Relaxed surfaces of Hf2Ta3Si4 (Pnma)

Miller indices refer to the conventional cell with roughly a = 6.7 Å, b = 12.9 Å, c = 6.8 Å. A slab's termination, or an adsorbate's site, needn't be the most stable one. Unless it was free, the lattice is the bulk crystal's, which may come from another functional.

A (120) slab (24 Hf, 48 Si and 36 Ta atoms), relaxed in r2SCAN:
108
Lattice="6.8007 0 0 0 18.5509 0 0 0 28.5411" pbc="T T F"
Si 0.896 2.119 7.262
Si 0.313 6.045 7.739
Ta 2.025 4.27 7.908
Ta 1.183 18.146 7.917
Ta 3.329 1.691 8.135
Si 2.413 10.784 8.201
Si 5.872 1.131 8.416
Hf 2.133 7.964 8.418
Si 0.112 15.861 8.391
Hf 4.595 17.337 8.423
Si 3.816 14.453 8.564
Hf 5.74 3.878 8.825
Hf 1.313 13.152 8.925
Ta 6.791 10.255 8.961
Si 3.684 5.858 9.058
Si 4.271 9.529 9.087
Ta 5.717 7.433 9.246
Ta 4.509 12.067 9.269
Si 2.666 18.491 9.874
Ta 1.173 2.023 10.007
Si 3.223 3.566 10.028
Ta 2.226 15.913 9.983
Ta 0.022 17.897 10.388
Hf 1.209 5.563 10.507
Si 0.917 8.479 10.622
Hf 5.645 14.857 10.583
Si 6.538 12.138 10.786
Si 3.208 13.588 10.805
Hf 4.605 1.494 11.049
Ta 3.431 7.804 11.146
Hf 2.254 10.817 11.067
Si 4.339 17.25 11.066
Si 6.557 3.528 11.497
Ta 4.582 5.102 11.515
Ta 5.58 9.772 11.511
Si 6.032 7.208 11.763
Si 0.776 16.082 12.138
Si 0.238 1.213 12.36
Ta 1.197 13.521 12.354
Ta 2.204 18.189 12.397
Ta 3.379 15.509 12.745
Hf 2.227 3.245 12.779
Hf 4.571 12.479 12.844
Si 2.465 6.065 12.872
Si 3.631 9.729 13.116
Si 0.234 11.174 13.084
Hf 1.173 8.444 13.402
Si 5.868 14.869 13.358
Hf 5.639 17.676 13.441
Ta 6.774 5.424 13.5
Si 3.646 1.164 13.811
Ta 5.624 2.732 13.829
Ta 4.573 7.385 13.87
Si 4.159 4.832 14.063
Si 2.642 13.719 14.478
Ta 2.228 11.166 14.671
Ta 1.177 15.818 14.712
Si 3.155 17.387 14.73
Ta 0.027 13.127 15.041
Hf 1.162 0.875 15.1
Hf 5.628 10.107 15.139
Si 0.933 3.682 15.183
Si 3.169 8.821 15.425
Si 6.567 7.377 15.457
Hf 2.23 6.072 15.697
Si 4.336 12.485 15.669
Ta 3.421 3.042 15.797
Hf 4.574 15.305 15.762
Ta 4.597 0.362 16.144
Ta 5.603 5.03 16.187
Si 6.563 17.338 16.181
Si 6.025 2.469 16.403
Si 0.769 11.343 16.778
Ta 1.221 8.779 17.03
Ta 2.218 13.449 17.026
Si 0.243 15.023 17.044
Ta 3.37 10.747 17.395
Si 2.461 1.301 17.475
Hf 4.547 7.734 17.474
Hf 2.195 17.057 17.492
Si 3.593 4.963 17.736
Si 0.263 6.413 17.755
Si 5.884 10.072 17.919
Hf 1.156 3.694 17.958
Hf 5.592 12.988 18.034
Ta 6.779 0.654 18.154
Si 3.578 14.985 18.513
Ta 5.628 16.528 18.534
Ta 4.575 2.638 18.558
Si 4.135 0.06 18.667
Ta 2.291 6.483 19.272
Ta 1.083 11.118 19.295
Si 2.53 9.022 19.454
Si 3.116 12.693 19.483
Hf 5.488 5.399 19.616
Ta 0.009 8.296 19.58
Hf 1.061 14.673 19.716
Si 2.985 4.098 19.977
Hf 2.206 1.213 20.118
Si 6.689 2.69 20.15
Hf 4.668 10.587 20.123
Si 0.929 17.42 20.125
Si 4.388 7.766 20.34
Ta 3.472 16.86 20.406
Ta 5.618 0.405 20.624
Ta 4.776 14.281 20.633
Si 6.487 12.506 20.802
Si 5.905 16.432 21.279

A (142) slab (40 Hf, 80 Si and 60 Ta atoms), relaxed in r2SCAN:
180
Lattice="14.9148 0 0 -6.2019 17.7334 0 0 0 25.9463" pbc="T T F"
Si 1.359 10.424 7.729
Si 1.8 15.452 7.742
Si 5.497 15.196 7.793
Hf 9.581 12.961 7.867
Si 11.455 1.407 8.008
Ta 10.796 6.566 8.005
Si 4.885 2.227 8.183
Hf 6.089 12.599 8.198
Ta 1.234 12.895 8.225
Si -3.366 14.919 8.228
Ta 6.934 17.324 8.24
Hf 6.81 0.192 8.26
Si 5.854 9.832 8.316
Si 7.768 14.814 8.315
Ta -0.763 15.121 8.341
Si 0.713 0.685 8.521
Si 6.501 5.823 8.55
Si 8.097 10.852 8.478
Si 2.946 5.801 8.598
Ta 1.737 8.063 8.583
Ta -2.269 12.529 8.634
Ta 3.81 16.914 8.599
Ta 10.6 3.712 8.696
Hf -2.795 17.607 8.654
Hf 2.295 3.08 8.825
Si 12.745 5.142 8.798
Si 9.093 1.56 8.85
Ta 7.194 3.239 9.023
Si 8.746 5.406 8.958
Ta 0.352 5.638 9.022
Ta -1.755 7.625 9.114
Hf 13.719 2.625 9.158
Hf 8.073 8.078 9.299
Ta 3.627 14.119 9.255
Si -2.407 10.121 9.429
Hf 4.762 7.666 9.626
Si 10.724 8.463 9.704
Hf 3.68 10.946 9.68
Ta 4.787 4.484 9.993
Si -4.163 13.414 10.097
Hf -5.301 15.956 10.115
Hf 0.233 10.502 10.195
Ta 10.08 10.877 10.202
Si -0.387 13.231 10.153
Si -0.732 16.96 10.264
Ta 8.139 13.042 10.411
Ta 1.19 15.304 10.366
Si 13.876 0.257 10.521
Si 0.191 7.697 10.633
Ta 10.725 6.076 10.711
Si 1.929 12.746 10.718
Si 5.487 12.88 10.663
Hf 6.198 15.535 10.654
Ta 4.768 1.615 10.753
Si 0.623 3.81 10.801
Ta 6.709 10.462 10.76
Ta -2.235 14.904 10.828
Hf 11.241 1.023 10.885
Si 11.911 3.739 10.913
Si 2.411 8.829 10.85
Si 3.591 16.26 10.995
Ta 1.329 1.223 11.127
Ta 9.277 3.509 11.125
Ta 7.269 5.669 11.184
Hf 7.849 0.626 11.256
Si -2.983 17.279 11.344
Si 2.916 3.285 11.382
Hf 2.254 6.003 11.399
Si 6.714 3.182 11.476
Ta -2.292 12.014 11.456
Si 6.665 8.094 11.682
Hf -1.189 5.641 11.796
Hf -2.219 8.801 11.934
Si 4.873 6.36 12.047
Ta 13.805 2.44 12.237
Si 8.599 11.161 12.342
Si 4.793 11.282 12.29
Hf 9.257 8.452 12.373
Si 8.309 14.939 12.361
Ta 4.277 8.783 12.549
Hf 3.69 13.875 12.49
Ta 2.239 10.952 12.614
Ta 10.157 13.223 12.56
Si 1.763 15.98 12.728
Si 9.17 5.627 12.844
Si -0.382 10.781 12.812
Si 10.893 10.657 12.873
Hf 0.264 13.47 12.878
Ta 4.775 4.01 12.968
Ta 0.837 8.385 12.978
Ta 6.768 12.841 12.996
Ta 7.557 17.287 12.951
Si 5.994 1.614 13.134
Si 9.634 1.738 13.073
Si 11.357 6.768 13.102
Hf -0.854 16.659 13.068
Si -2.353 14.148 13.219
Ta 3.373 1.443 13.332
Ta 1.335 3.612 13.397
Ta 4.168 16.905 13.386
Hf -4.28 16.253 13.456
Si 11.927 1.234 13.604
Hf 11.269 3.943 13.573
Si 6.016 15.189 13.585
Si 0.819 1.113 13.656
Ta 6.721 9.955 13.709
Si 0.739 6.035 13.899
Hf 7.831 3.594 14.013
Hf 6.801 6.754 14.151
Si -1.053 4.301 14.264
Ta 7.904 0.381 14.49
Hf 3.358 6.392 14.548
Si -1.102 9.213 14.47
Si 2.696 9.11 14.564
Si 2.393 12.849 14.602
Hf -2.237 11.769 14.69
Ta -1.658 6.726 14.762
Ta 11.25 8.886 14.821
Ta 4.283 11.172 14.819
Si 8.616 8.656 15.033
Si -4.181 13.869 14.951
Si 3.201 3.566 15.096
Si 4.989 8.585 15.145
Hf 9.285 11.372 15.061
Ta 1.645 15.224 15.118
Ta 13.818 1.933 15.186
Ta 9.801 6.319 15.235
Ta 0.844 10.78 15.194
Si -2.519 17.382 15.229
Si 5.421 4.698 15.313
Hf 8.127 14.594 15.293
Si 8.838 17.249 15.284
Si 6.651 12.138 15.425
Ta 6.186 17.087 15.536
Ta -1.78 14.824 15.58
Ta 10.447 1.518 15.744
Si 0.142 13.169 15.682
Hf 5.379 1.893 15.752
Hf 4.711 14.173 15.831
Si 3.573 16.714 15.849
Si -0.203 16.897 15.793
Ta 0.825 7.911 15.953
Si 9.803 3.932 16.242
Hf 1.931 1.449 16.266
Hf 0.85 4.729 16.32
Si 8.019 2.274 16.517
Hf 12.453 4.317 16.647
Ta -4.217 16.009 16.691
Ta 7.367 4.77 16.832
Hf 6.807 9.77 16.788
Ta 5.26 6.757 16.925
Ta -1.582 9.156 16.924
Si 11.78 6.989 16.988
Si 7.782 7.253 17.148
Hf 3.317 9.315 17.121
Si -3.481 10.835 17.096
Si 2.666 6.594 17.349
Ta 9.927 8.683 17.25
Hf 2.205 12.522 17.293
Ta -4.401 13.214 17.347
Ta 1.679 17.599 17.313
Ta 3.875 4.332 17.364
Si -0.889 6.572 17.397
Si 4.898 11.71 17.425
Si 12.43 1.543 17.468
Si -0.242 2.563 17.631
Ta 0.173 15.007 17.605
Si 6.557 15.314 17.631
Hf -1.198 12.203 17.686
Ta 7.391 12.804 17.706
Si 2.776 15.21 17.718
Ta -1.824 17.234 17.721
Hf 8.236 17.53 17.748
Si 0.727 10.168 17.763
Ta 9.73 5.829 17.941
Si 9.071 10.988 17.938
Hf 4.744 17.168 18.079
Si 4.252 1.971 18.217
Si -2.39 14.676 18.204
Si 8.827 14.933 18.153

A (121) slab (24 Hf, 48 Si and 36 Ta atoms), relaxed in r2SCAN:
108
Lattice="9.5026 0 0 -0.2315 16.0681 0 0 0 26.0453" pbc="T T F"
Si 5.296 8.011 7.407
Si 1.202 3.299 7.575
Si 6.3 3.247 7.808
Ta 6.846 9.968 7.829
Si 4.749 15.743 7.811
Si 2.429 15.778 7.892
Hf 3.788 2.233 7.992
Hf 3.792 10.32 8.037
Si 5.85 12.254 8.042
Ta 5.306 5.483 8.283
Si 1.458 11.91 8.264
Ta 3.599 13.411 8.424
Ta 7.657 7.402 8.602
Ta 3.071 7.376 8.681
Ta 6.911 0.977 8.832
Si 8.441 15.115 8.811
Si 0.617 6.63 9.089
Hf 0.75 1.244 9.189
Hf 8.568 4.266 9.152
Hf 0.662 9.391 9.23
Ta 2.381 4.567 9.371
Hf 8.394 12.324 9.379
Ta 6.054 14.383 9.744
Ta 1.313 14.354 9.787
Ta 5.372 8.189 10.112
Si 7.636 9.654 10.093
Ta 3.915 0.049 10.255
Si 6.724 5.881 10.437
Si 3.15 9.407 10.376
Si 4.271 5.867 10.538
Si 2.921 2.382 10.61
Hf 5.476 3.319 10.586
Hf 5.344 11.339 10.632
Si 8.038 2.164 10.789
Ta 2.105 11.676 10.816
Si 3.789 13.657 10.888
Si 0.643 5.204 11.227
Si 6.137 0.613 11.295
Ta 2.268 7.186 11.428
Si 1.702 0.397 11.621
Hf 8.595 7.534 11.602
Si 0.123 13.03 11.71
Si 7.211 13.027 11.727
Hf 8.421 15.541 11.653
Ta 0.708 2.703 12.002
Si 1.225 9.452 11.962
Si 6.341 9.262 12.205
Ta 8.555 10.715 12.194
Ta 3.05 4.474 12.344
Ta 7.868 4.452 12.334
Ta 2.095 14.293 12.742
Si 3.809 12.221 12.793
Hf 5.507 6.585 12.933
Hf 5.339 14.597 12.987
Hf 3.933 1.471 13.059
Hf 3.764 9.483 13.112
Ta 7.176 1.775 13.303
Si 5.462 3.847 13.252
Ta 1.403 11.616 13.711
Ta 6.221 11.594 13.701
Si 2.93 6.806 13.84
Ta 0.716 5.353 13.852
Ta 8.563 13.365 14.043
Si 8.046 6.616 14.083
Si 2.06 3.041 14.318
Si 9.148 3.038 14.336
Hf 0.85 0.527 14.393
Hf 0.676 8.534 14.443
Si 7.569 15.671 14.425
Ta 7.003 8.882 14.617
Si 8.628 10.864 14.818
Si 3.134 15.455 14.751
Si 5.482 2.412 15.157
Ta 7.166 4.392 15.229
Si 1.233 13.904 15.256
Hf 3.927 4.729 15.414
Si 6.35 13.686 15.435
Si 5 10.201 15.508
Hf 3.795 12.75 15.459
Si 2.547 10.187 15.608
Si 6.121 6.661 15.669
Ta 5.356 16.019 15.79
Ta 3.899 7.879 15.933
Si 1.635 6.414 15.952
Ta 3.217 1.685 16.301
Ta 7.959 1.714 16.258
Hf 0.877 3.744 16.666
Ta 6.891 11.501 16.674
Hf 8.609 6.677 16.816
Hf 0.703 11.802 16.893
Hf 8.521 14.824 16.856
Si 8.654 9.438 16.956
Si 0.83 0.953 17.235
Ta 2.36 15.091 17.213
Ta 1.614 8.666 17.443
Ta 6.2 8.692 17.364
Ta 5.672 2.657 17.621
Si 7.813 4.158 17.781
Ta 3.965 10.585 17.762
Si 3.421 3.815 18.003
Hf 5.479 5.748 18.008
Hf 5.483 13.835 18.053
Si 4.522 0.325 18.235
Si 6.843 0.29 18.153
Ta 2.425 6.1 18.216
Si 2.971 12.821 18.238
Si 8.069 12.769 18.471
Si 3.975 8.057 18.638

A (021) slab (24 Hf, 48 Si and 36 Ta atoms), relaxed in r2SCAN:
108
Lattice="6.637 0 0 0 18.7866 0 0 0 28.0484" pbc="T T F"
Si 1.258 8.501 7.446
Si 3.561 18.136 7.444
Si 2.079 4.504 7.519
Hf 3.25 2.037 7.786
Ta 0.955 11.166 7.911
Si 4.596 14.32 7.938
Ta 2.464 15.949 7.931
Si 2.313 13.347 8.226
Hf 0.062 6.188 8.252
Ta 5.573 9.163 8.33
Ta 1.147 18.501 8.271
Hf 0.065 2.8 8.441
Si 4.455 4.415 8.406
Si 3.034 9.68 8.438
Ta 5.488 16.647 8.511
Si 5.347 0.478 8.561
Ta 4.444 11.835 8.559
Hf 3.229 6.923 8.893
Hf 6.632 13.873 9.774
Si 1.952 1.521 9.939
Si 1.121 16.489 9.949
Ta 2.267 4.228 10.136
Si 6.356 11.071 10.051
Ta 1.085 8.894 10.18
Si 5.489 7.437 10.311
Ta 2.224 11.605 10.444
Hf 3.379 18.013 10.399
Ta 4.419 2.265 10.518
Hf 3.261 14.661 10.572
Si 1.141 6.414 10.744
Ta 5.54 4.962 10.828
Ta 4.35 9.639 10.841
Si 5.483 16.169 10.999
Si 0.286 2.807 11.081
Si 4.651 12.331 11.144
Hf 0.003 18.778 11.126
Hf 3.338 6.934 12.218
Si 1.331 13.406 12.168
Si 3.586 4.14 12.323
Si 2.171 9.572 12.331
Ta 2.247 1.963 12.535
Ta 1.05 16.064 12.461
Si 4.455 0.506 12.637
Hf 6.607 11.094 12.787
Ta 1.087 4.679 12.855
Hf 0.026 7.702 12.934
Ta 5.541 14.11 12.872
Si 2.175 18.261 13.024
Ta 5.556 2.708 13.225
Ta 4.384 16.819 13.199
Si 4.44 9.231 13.346
Si 3.033 14.641 13.371
Si 5.289 5.378 13.483
Hf 3.286 11.852 13.507
Hf 6.605 0.003 14.542
Si 1.971 6.477 14.566
Si 1.122 2.624 14.702
Si 6.352 16 14.677
Ta 2.237 9.147 14.824
Ta 1.065 13.822 14.85
Si 5.493 12.381 15.024
Hf 3.345 4.153 15.114
Ta 4.406 7.176 15.194
Ta 2.222 16.532 15.176
Hf 3.288 0.762 15.261
Si 1.136 11.349 15.411
Ta 5.566 9.892 15.513
Ta 4.369 14.578 15.588
Si 5.49 2.283 15.718
Si 0.268 7.715 15.725
Hf 0.019 4.921 15.83
Si 4.649 17.236 15.88
Hf 3.321 11.864 16.922
Si 1.333 18.311 16.904
Si 3.605 9.048 16.967
Si 2.164 14.473 17.05
Ta 1.031 2.217 17.207
Ta 2.221 6.893 17.221
Si 4.459 5.441 17.304
Ta 1.1 9.59 17.53
Hf 6.579 15.98 17.477
Ta 5.543 0.25 17.604
Hf 0.061 12.629 17.649
Si 2.17 4.418 17.737
Ta 4.404 2.961 17.868
Ta 5.586 7.627 17.912
Si 3.037 0.784 17.997
Si 5.271 10.334 18.11
Si 4.439 14.152 18.1
Hf 3.313 16.768 18.275
Hf 6.547 4.932 19.156
Ta 1.125 0.02 19.49
Si 2.028 11.378 19.487
Ta 2.169 13.995 19.538
Si 6.352 2.175 19.61
Si 1.137 7.44 19.643
Hf 3.383 9.055 19.607
Ta 2.255 2.692 19.718
Hf 3.381 5.667 19.796
Ta 4.466 12.141 19.777
Si 5.631 17.295 19.822
Ta 4.273 0.689 20.137
Ta 5.783 14.693 20.118
Si 1.277 16.321 20.11
Hf 6.568 9.818 20.262
Si 5.398 7.352 20.529
Si 4.576 3.355 20.602
Si 0.243 12.505 20.604
